Relaxed crystal structures

TiNbO3N (Amm2), relaxed in r2SCAN+U:
{"group": "Amm2", "cell": {"a": 3.047, "b": 6.617, "c": 6.682}, "sites": [["Nb", "2a", 0, 0, 0], ["Ti", "2b", 0.5, 0, 0.4918], ["N", "2b", 0.5, 0, 0.1778], ["O", "2b", 0.5, 0, 0.7778], ["O", "4d", 0, 0.3087, 0.9819]]}

TiNbO3N (C2/m), relaxed in r2SCAN+U:
{"group": "C2/m", "cell": {"a": 10.529, "b": 3.79, "c": 7.908, "beta": 111.02}, "sites": [["Nb", "4i", 0.1189, 0, 0.1706], ["Ti", "4i", 0.1154, 0, 0.6766], ["N", "4i", 0.0851, 0, 0.9155], ["O", "4i", 0.0798, 0, 0.4165], ["O", "4i", 0.3366, 0, 0.3006], ["O", "4i", 0.3271, 0, 0.7829]]}

Ti4O6NF (Cm), relaxed in r2SCAN+U:
{"group": "Cm", "cell": {"a": 9.324, "b": 5.96, "c": 4.658, "beta": 92.11}, "sites": [["Ti", "4b", 0.995, 0.2557, 0.011], ["Ti", "2a", 0.2687, 0, 0.4651], ["Ti", "2a", 0.7399, 0, 0.5195], ["N", "2a", 0.4092, 0, 0.1874], ["F", "2a", 0.1069, 0, 0.7923], ["O", "2a", 0.5998, 0, 0.7953], ["O", "2a", 0.9113, 0, 0.1776], ["O", "4b", 0.1581, 0.2473, 0.2964], ["O", "4b", 0.8517, 0.2457, 0.6865]]}

Ti3RuO8 (P2/m), relaxed in r2SCAN+U:
{"group": "P2/m", "cell": {"a": 9.155, "b": 3.01, "c": 4.579, "beta": 90.2}, "sites": [["Ru", "1a", 0, 0, 0], ["Ti", "1d", 0.5, 0, 0], ["Ti", "2n", 0.2504, 0.5, 0.5015], ["O", "2m", 0.1516, 0, 0.3051], ["O", "2m", 0.6533, 0, 0.306], ["O", "2n", 0.4028, 0.5, 0.1939], ["O", "2n", 0.099, 0.5, 0.803]]}

Ti3WO8 (P2/m), relaxed in r2SCAN+U:
{"group": "P2/m", "cell": {"a": 9.292, "b": 2.983, "c": 4.65, "beta": 90.55}, "sites": [["Ti", "1e", 0.5, 0.5, 0], ["Ti", "2m", 0.2554, 0, 0.5003], ["W", "1b", 0, 0.5, 0], ["O", "2m", 0.1054, 0, 0.7841], ["O", "2m", 0.4025, 0, 0.1876], ["O", "2n", 0.156, 0.5, 0.2968], ["O", "2n", 0.3517, 0.5, 0.6868]]}

TiNbO3N (P21/c), relaxed in r2SCAN:
{"group": "P2_1/c", "cell": {"a": 9.795, "b": 4.968, "c": 5.142, "beta": 99.95}, "sites": [["Nb", "4e", 0.893, 0.0494, 0.2181], ["N", "4e", 0.9718, 0.754, 0.4756], ["O", "4e", 0.7742, 0.3231, 0.3491], ["Ti", "4e", 0.391, 0.0586, 0.2195], ["O", "4e", 0.2864, 0.3179, 0.3578], ["O", "4e", 0.4757, 0.7609, 0.4525]]}

Ti3NbO7N (Cm), relaxed in r2SCAN:
{"group": "Cm", "cell": {"a": 10.463, "b": 3.842, "c": 7.566, "beta": 110.96}, "sites": [["Nb", "2a", 0.125, 0, 0.1875], ["Ti", "2a", 0.1214, 0, 0.6855], ["Ti", "2a", 0.8653, 0, 0.8036], ["Ti", "2a", 0.8657, 0, 0.3079], ["N", "2a", 0.6723, 0, 0.1993], ["O", "2a", 0.0744, 0, 0.9073], ["O", "2a", 0.0827, 0, 0.4179], ["O", "2a", 0.916, 0, 0.0805], ["O", "2a", 0.9153, 0, 0.5842], ["O", "2a", 0.34, 0, 0.2998], ["O", "2a", 0.3244, 0, 0.788], ["O", "2a", 0.6649, 0, 0.7069]]}

Ti3ReO8 (P2/m), relaxed in r2SCAN:
{"group": "P2/m", "cell": {"a": 9.329, "b": 5.823, "c": 4.674, "beta": 91.04}, "sites": [["Re", "2i", 0, 0.7216, 0], ["Ti", "2j", 0.5, 0.242, 0], ["Ti", "2m", 0.2388, 0, 0.5051], ["Ti", "2n", 0.731, 0.5, 0.5076], ["O", "4o", 0.1529, 0.2552, 0.3011], ["O", "4o", 0.6502, 0.7557, 0.3114], ["O", "2m", 0.4006, 0, 0.1865], ["O", "2m", 0.0941, 0, 0.8062], ["O", "2n", 0.8864, 0.5, 0.2199], ["O", "2n", 0.5949, 0.5, 0.8089]]}

Ti2NbWO8 (P2/m), relaxed in r2SCAN+U:
{"group": "P2/m", "cell": {"a": 9.441, "b": 5.943, "c": 4.722, "beta": 91.54}, "sites": [["Nb", "2i", 0, 0.7251, 0], ["W", "2j", 0.5, 0.2294, 0], ["Ti", "2m", 0.2354, 0, 0.5098], ["Ti", "2n", 0.7345, 0.5, 0.5096], ["O", "4o", 0.1534, 0.2551, 0.3031], ["O", "4o", 0.6513, 0.7555, 0.3054], ["O", "2m", 0.3875, 0, 0.2166], ["O", "2m", 0.0986, 0, 0.7939], ["O", "2n", 0.8867, 0.5, 0.2215], ["O", "2n", 0.5971, 0.5, 0.7994]]}

Ti6IrNbO16 (C2/m), relaxed in r2SCAN:
{"group": "C2/m", "cell": {"a": 9.275, "b": 5.907, "c": 9.32, "beta": 90.6}, "sites": [["Ir", "2a", 0, 0, 0], ["Nb", "2b", 0, 0.5, 0], ["Ti", "2c", 0, 0, 0.5], ["Ti", "2d", 0, 0.5, 0.5], ["Ti", "8j", 0.2482, 0.2483, 0.2552], ["O", "4i", 0.1502, 0, 0.1582], ["O", "4i", 0.6507, 0, 0.1557], ["O", "4i", 0.1532, 0, 0.6506], ["O", "4i", 0.6545, 0, 0.6499], ["O", "8j", 0.1053, 0.257, 0.8978], ["O", "8j", 0.0961, 0.2509, 0.4039]]}

Ti6IrNbO16 (C2/m), relaxed in r2SCAN+U:
{"group": "C2/m", "cell": {"a": 9.274, "b": 5.93, "c": 9.318, "beta": 90.59}, "sites": [["Ir", "2a", 0, 0, 0], ["Nb", "2b", 0, 0.5, 0], ["Ti", "2c", 0, 0, 0.5], ["Ti", "2d", 0, 0.5, 0.5], ["Ti", "8j", 0.2481, 0.2483, 0.2551], ["O", "4i", 0.1505, 0, 0.1584], ["O", "4i", 0.6509, 0, 0.1558], ["O", "4i", 0.1532, 0, 0.6506], ["O", "4i", 0.6545, 0, 0.6498], ["O", "8j", 0.1049, 0.2574, 0.8981], ["O", "8j", 0.096, 0.2508, 0.4039]]}

Ti6IrNbO16 (C2), relaxed in r2SCAN+U:
{"group": "C2", "cell": {"a": 9.306, "b": 5.914, "c": 9.327, "beta": 90.92}, "sites": [["Ti", "2a", 0, 0, 0], ["Ti", "2a", 0, 0.4838, 0], ["Ti", "4c", 0.2363, 0.7448, 0.7592], ["Ti", "4c", 0.2381, 0.7417, 0.2517], ["Ir", "2b", 0, 0.001, 0.5], ["Nb", "2b", 0, 0.4593, 0.5], ["O", "4c", 0.0939, 0.7413, 0.9029], ["O", "4c", 0.0962, 0.2428, 0.9047], ["O", "4c", 0.098, 0.7382, 0.4021], ["O", "4c", 0.1114, 0.2463, 0.3932], ["O", "4c", 0.1512, -0.0032, 0.6578], ["O", "4c", 0.1502, 0.4879, 0.655], ["O", "4c", 0.1542, 0.9931, 0.1505], ["O", "4c", 0.1549, 0.4911, 0.1504]]}
